Relaxed structures: P6/mmm LaZn5(0001) on Fd-3m Ge(100)

3 cells of LaZn5(0001) on 5 of Ge(100), with [11-20] along [001]; the film is strained by +4.6% and +0.6% in the plane and −2.4% along its normal. The learned potential PET-MAD placed the film on the substrate, for up to three pairs of terminations. DFT then relaxed up to 6 Å on each side of the interface, with the rest of the substrate held and the rest of the film rigid, and the same atoms of each slab alone.

The interface (80 Ge, 10 H, 9 La and 45 Zn atoms), relaxed in r2SCAN+rVV10:
144
Lattice="4.0008 4.0008 0 -12.0024 8.0016 0 0 0 48" pbc="T T F"
H -2.807 2.016 6.855
H -1.188 2.007 6.86
H 1.194 2.016 6.855
H -6.807 6.016 6.855
H -5.189 6.008 6.86
H -2.807 6.016 6.855
H -1.188 6.008 6.86
H -9.19 10.009 6.86
H -6.807 10.017 6.855
H -5.189 10.009 6.86
Ge 0.005 2.009 7.8
Ge -7.996 6.01 7.8
Ge -3.996 6.01 7.8
Ge 0.005 6.01 7.8
Ge -7.996 10.011 7.8
Ge 0.003 0.008 9.177
Ge -3.997 4.009 9.177
Ge 0.003 4.009 9.177
Ge -7.998 8.01 9.177
Ge -3.997 8.01 9.177
Ge -5.998 4.005 10.586
Ge -1.997 4.005 10.586
Ge 2.004 4.005 10.586
Ge -9.999 8.006 10.586
Ge -5.998 8.006 10.586
Ge -1.999 2.005 12.007
Ge 2.001 2.005 12.007
Ge -6 6.005 12.007
Ge -1.999 6.005 12.007
Ge -6 10.006 12.007
Ge 0 2 13.424
Ge -8.002 6.001 13.424
Ge -4.001 6.001 13.424
Ge 0 6.001 13.424
Ge -8.002 10.002 13.424
Ge 0 0 14.838
Ge -4.001 4.001 14.838
Ge 0 4.001 14.838
Ge -8.002 8.002 14.838
Ge -4.001 8.002 14.838
Ge -6.001 4.001 16.253
Ge -2 4.001 16.253
Ge 2 4.001 16.253
Ge -10.002 8.002 16.253
Ge -6.001 8.002 16.253
Ge -2 2 17.667
Ge 2 2 17.667
Ge -6.001 6.001 17.667
Ge -2 6.001 17.667
Ge -6.001 10.002 17.667
Ge 0 2 19.082
Ge -8.002 6.001 19.082
Ge -4.001 6.001 19.082
Ge 0 6.001 19.082
Ge -8.002 10.002 19.082
Ge 0 0 20.496
Ge -4.001 4.001 20.496
Ge 0 4.001 20.496
Ge -8.002 8.002 20.496
Ge -4.001 8.002 20.496
Ge -6.001 4.001 21.911
Ge -2 4.001 21.911
Ge 2 4.001 21.911
Ge -10.002 8.002 21.911
Ge -6.001 8.002 21.911
Ge -2 2 23.325
Ge 2 2 23.325
Ge -6.001 6.001 23.325
Ge -2 6.001 23.325
Ge -6.001 10.002 23.325
Ge 0.003 5.948 24.742
Ge -7.995 6.074 24.698
Ge -8.013 9.937 24.716
Ge -0.006 2.018 24.762
Ge -3.989 6.001 24.77
Ge 3.946 3.944 26.047
Ge -3.974 3.931 26.149
Ge -3.999 8.104 26.071
Ge -7.987 7.991 26.225
Ge -0.007 3.995 26.261
Ge -6.007 4.086 27.498
Ge -10.121 7.857 27.485
Ge 2.069 3.894 27.609
Ge -5.91 8.097 27.59
Ge -2.039 3.957 27.683
Ge -5.279 6.069 28.842
Ge 1.754 1.77 28.922
Ge -2.639 6.148 28.882
Ge -1.825 1.859 29.127
Ge -5.838 10.061 29.126
Zn 0.178 2.426 30.737
Zn -9.35 8.146 30.799
Zn 0.555 5.091 30.916
La -8.654 11.284 30.874
Zn -6.793 8.681 31.029
La -2.448 4.069 31.139
La -7.576 5.469 31.073
Zn -1.478 6.991 31.054
Zn -4.645 6.418 31.183
Zn -10.86 8.984 32.908
Zn -1.543 1.55 33.049
Zn 0.471 3.559 32.992
Zn -6.223 10.343 33.033
Zn -4.981 4.772 33.069
Zn -0.271 6.147 33.111
Zn -3.004 6.837 33.12
Zn -5.623 7.64 33.092
Zn -8.243 8.253 33.081
Zn 0.052 1.988 35.072
La -2.257 4.171 35.143
Zn 0.824 5.082 35.116
La -7.639 5.588 35.143
Zn -4.524 6.443 35.112
Zn -1.389 7.299 35.113
Zn -9.851 7.885 35.083
Zn -6.705 8.68 35.122
La -8.895 10.934 35.105
Zn -0.263 6.231 37.149
Zn -5.598 7.564 37.149
Zn -10.932 8.898 37.149
Zn -1.597 1.561 37.164
Zn 0.4 3.561 37.163
Zn -4.935 4.895 37.163
Zn -2.931 6.895 37.164
Zn -8.265 8.229 37.164
Zn -6.268 10.229 37.163
Zn -0.015 1.979 39.149
Zn 0.818 5.145 39.145
Zn -4.516 6.479 39.145
Zn -1.349 7.313 39.149
Zn -9.851 7.812 39.145
Zn -6.683 8.647 39.149
La -2.263 4.229 39.239
La -7.597 5.562 39.239
La -8.931 10.897 39.239
Zn -1.602 1.559 41.206
Zn 0.408 3.559 41.206
Zn -4.926 4.893 41.206
Zn -2.935 6.894 41.206
Zn -8.27 8.227 41.206
Zn -6.26 10.227 41.206
Zn -0.259 6.232 41.257
Zn -5.593 7.566 41.257
Zn -10.928 8.9 41.257

The strained slab of P6/mmm LaZn5(0001) alone (9 La and 45 Zn atoms), relaxed in r2SCAN+rVV10:
54
Lattice="4.0008 4.0008 0 -12.0024 8.0016 0 0 0 24" pbc="T T F"
Zn 0.017 1.936 6.814
Zn 0.804 5.136 6.814
Zn -4.531 6.469 6.814
Zn -1.316 7.27 6.814
Zn -9.865 7.803 6.814
Zn -6.651 8.604 6.814
La -2.257 4.203 6.92
La -7.591 5.536 6.92
La -8.925 10.871 6.92
Zn -1.59 1.535 8.886
Zn 0.41 3.536 8.891
Zn -4.924 4.869 8.891
Zn -0.257 6.203 8.92
Zn -2.924 6.87 8.886
Zn -5.591 7.536 8.92
Zn -8.258 8.203 8.886
Zn -10.926 8.87 8.92
Zn -6.258 10.204 8.891
Zn -0.018 1.962 10.948
Zn 0.839 5.11 10.948
Zn -4.496 6.443 10.948
Zn -1.351 7.296 10.948
Zn -9.83 7.777 10.948
Zn -6.686 8.629 10.948
La -2.257 4.202 10.963
La -7.592 5.536 10.963
La -8.925 10.87 10.963
Zn -1.589 1.534 13.005
Zn 0.408 3.535 13.005
Zn -4.926 4.869 13.005
Zn -0.255 6.204 12.991
Zn -2.923 6.869 13.005
Zn -5.589 7.538 12.991
Zn -8.257 8.203 13.005
Zn -10.924 8.872 12.991
Zn -6.26 10.203 13.005
Zn -0.007 1.952 14.991
Zn 0.826 5.119 14.986
Zn -4.508 6.452 14.986
Zn -1.341 7.287 14.991
Zn -9.842 7.786 14.986
Zn -6.675 8.62 14.991
La -2.254 4.202 15.081
La -7.589 5.536 15.081
La -8.922 10.87 15.081
Zn -1.594 1.533 17.048
Zn 0.416 3.533 17.048
Zn -4.918 4.867 17.048
Zn -2.927 6.867 17.048
Zn -8.262 8.201 17.048
Zn -6.252 10.201 17.048
Zn -0.251 6.206 17.098
Zn -5.585 7.54 17.098
Zn -10.92 8.873 17.098

The interface (80 Ge, 10 H, 9 La and 45 Zn atoms), relaxed in r2SCAN+rVV10:
144
Lattice="4.0008 4.0008 0 -12.0024 8.0016 0 0 0 48" pbc="T T F"
H -2.807 2.016 7.081
H -1.188 2.007 7.086
H 1.194 2.016 7.081
H -6.807 6.016 7.081
H -5.189 6.008 7.086
H -2.807 6.016 7.081
H -1.188 6.008 7.086
H -9.19 10.009 7.086
H -6.807 10.017 7.081
H -5.189 10.009 7.086
Ge 0.005 2.009 8.025
Ge -7.996 6.01 8.025
Ge -3.996 6.01 8.025
Ge 0.005 6.01 8.025
Ge -7.996 10.011 8.025
Ge 0.003 0.008 9.403
Ge -3.997 4.009 9.403
Ge 0.003 4.009 9.403
Ge -7.998 8.01 9.403
Ge -3.997 8.01 9.403
Ge -5.998 4.005 10.812
Ge -1.997 4.005 10.812
Ge 2.004 4.005 10.812
Ge -9.999 8.006 10.812
Ge -5.998 8.006 10.812
Ge -1.999 2.005 12.233
Ge 2.001 2.005 12.233
Ge -6 6.005 12.233
Ge -1.999 6.005 12.233
Ge -6 10.006 12.233
Ge 0 2 13.65
Ge -8.002 6.001 13.65
Ge -4.001 6.001 13.65
Ge 0 6.001 13.65
Ge -8.002 10.002 13.65
Ge 0 0 15.064
Ge -4.001 4.001 15.064
Ge 0 4.001 15.064
Ge -8.002 8.002 15.064
Ge -4.001 8.002 15.064
Ge -6.001 4.001 16.479
Ge -2 4.001 16.479
Ge 2 4.001 16.479
Ge -10.002 8.002 16.479
Ge -6.001 8.002 16.479
Ge -2 2 17.893
Ge 2 2 17.893
Ge -6.001 6.001 17.893
Ge -2 6.001 17.893
Ge -6.001 10.002 17.893
Ge 0 2 19.308
Ge -8.002 6.001 19.308
Ge -4.001 6.001 19.308
Ge 0 6.001 19.308
Ge -8.002 10.002 19.308
Ge 0 0 20.722
Ge -4.001 4.001 20.722
Ge 0 4.001 20.722
Ge -8.002 8.002 20.722
Ge -4.001 8.002 20.722
Ge -6.001 4.001 22.137
Ge -2 4.001 22.137
Ge 2 4.001 22.137
Ge -10.002 8.002 22.137
Ge -6.001 8.002 22.137
Ge -2 2 23.551
Ge 2 2 23.551
Ge -6.001 6.001 23.551
Ge -2 6.001 23.551
Ge -6.001 10.002 23.551
Ge 0.003 2.018 24.891
Ge -8.011 5.954 24.97
Ge -4.014 6.016 24.995
Ge 0.003 6.041 24.953
Ge -7.983 9.984 24.997
Ge 0.034 0.07 26.317
Ge 0.066 3.998 26.271
Ge -4.055 4.015 26.414
Ge -7.994 7.93 26.393
Ge -4.037 7.998 26.469
Ge -1.928 3.927 27.616
Ge 2.043 4.037 27.706
Ge -10.002 8.119 27.793
Ge -6.068 7.946 27.927
Ge -2.044 7.938 27.932
Ge -1.898 2.033 29.082
Ge -6.707 10.105 29.133
Ge -2.055 5.741 29.192
Ge -9.247 10.154 29.213
Ge -6.233 5.931 29.559
Zn 0.251 6.038 30.596
Zn -3.974 4.895 30.733
Zn -0.391 1.365 30.799
Zn 1.206 3.479 30.845
Zn -8.842 5.929 30.779
Zn -10.068 8.334 30.775
Zn -4.51 7.412 30.939
Zn -7.257 8.002 30.965
Zn -1.99 7.054 31.194
La -8.105 10.604 32.571
La -1.225 4.136 32.826
Zn 1.809 5.075 32.758
Zn 0.831 1.688 32.895
Zn -4.176 3.236 32.864
La -6.542 5.48 32.908
Zn -8.998 7.493 32.912
Zn -5.604 8.616 32.903
Zn -3.54 6.301 33.014
Zn 1.408 3.399 34.835
Zn -0.648 1.41 34.936
Zn 0.739 6.056 34.921
Zn -1.882 6.76 34.911
Zn -7.305 8.125 34.867
Zn -9.922 8.778 34.909
Zn -3.939 4.742 34.969
Zn -4.607 7.439 34.953
Zn -5.281 10.077 34.983
Zn 0.969 1.848 36.995
Zn -4.365 3.182 36.995
La -1.267 4.085 36.973
Zn 1.828 4.985 36.993
La -6.601 5.419 36.973
Zn -3.506 6.319 36.993
Zn -8.84 7.652 36.993
Zn -5.699 8.516 36.995
La -7.935 10.753 36.973
Zn -0.597 1.416 39.027
Zn 1.397 3.419 39.031
Zn -3.937 4.753 39.031
Zn 0.728 6.08 39.013
Zn -1.93 6.75 39.027
Zn -4.606 7.413 39.013
Zn -7.265 8.084 39.027
Zn -9.94 8.747 39.013
Zn -5.271 10.087 39.031
La -1.267 4.085 40.982
La -6.601 5.418 40.982
La -7.935 10.753 40.982
Zn 0.986 1.833 41.078
Zn -4.349 3.167 41.078
Zn 1.819 5.008 41.071
Zn -3.516 6.341 41.071
Zn -8.85 7.675 41.071
Zn -5.682 8.501 41.078

The strained slab of P6/mmm LaZn5(0001) alone (9 La and 45 Zn atoms), relaxed in r2SCAN+rVV10:
54
Lattice="4.0008 4.0008 0 -12.0024 8.0016 0 0 0 24" pbc="T T F"
Zn 0.729 6.076 6.836
Zn -4.605 7.409 6.836
Zn -9.94 8.743 6.836
Zn -0.605 1.409 6.892
Zn 1.396 3.409 6.888
Zn -3.939 4.743 6.888
Zn -1.938 6.743 6.892
Zn -7.273 8.077 6.892
Zn -5.273 10.077 6.888
La -1.272 4.076 8.78
La -6.606 5.409 8.78
La -7.94 10.744 8.78
Zn 0.997 1.8 8.947
Zn -4.337 3.133 8.947
Zn 1.795 5.018 8.947
Zn -3.54 6.352 8.947
Zn -8.874 7.685 8.947
Zn -5.671 8.468 8.947
Zn -0.605 1.409 10.957
Zn 1.396 3.408 10.95
Zn -3.939 4.742 10.95
Zn 0.729 6.077 10.988
Zn -1.938 6.743 10.957
Zn -4.605 7.41 10.988
Zn -7.273 8.077 10.957
Zn -9.94 8.744 10.988
Zn -5.272 10.076 10.95
Zn 0.965 1.839 13.015
Zn -4.369 3.173 13.015
La -1.271 4.077 12.994
Zn 1.825 4.976 13.014
La -6.605 5.41 12.994
Zn -3.51 6.31 13.014
Zn -8.844 7.644 13.014
Zn -5.703 8.507 13.015
La -7.939 10.745 12.994
Zn -0.6 1.407 15.048
Zn 0.725 6.071 15.034
Zn -1.934 6.741 15.048
Zn -4.61 7.405 15.034
Zn -7.268 8.075 15.048
Zn -9.944 8.738 15.034
Zn 1.393 3.41 15.051
Zn -3.941 4.744 15.051
Zn -5.275 10.079 15.051
La -1.271 4.076 17.002
La -6.605 5.41 17.002
La -7.939 10.744 17.002
Zn 0.982 1.824 17.098
Zn -4.353 3.158 17.098
Zn 1.815 4.999 17.091
Zn -3.52 6.333 17.091
Zn -8.854 7.666 17.091
Zn -5.686 8.492 17.098
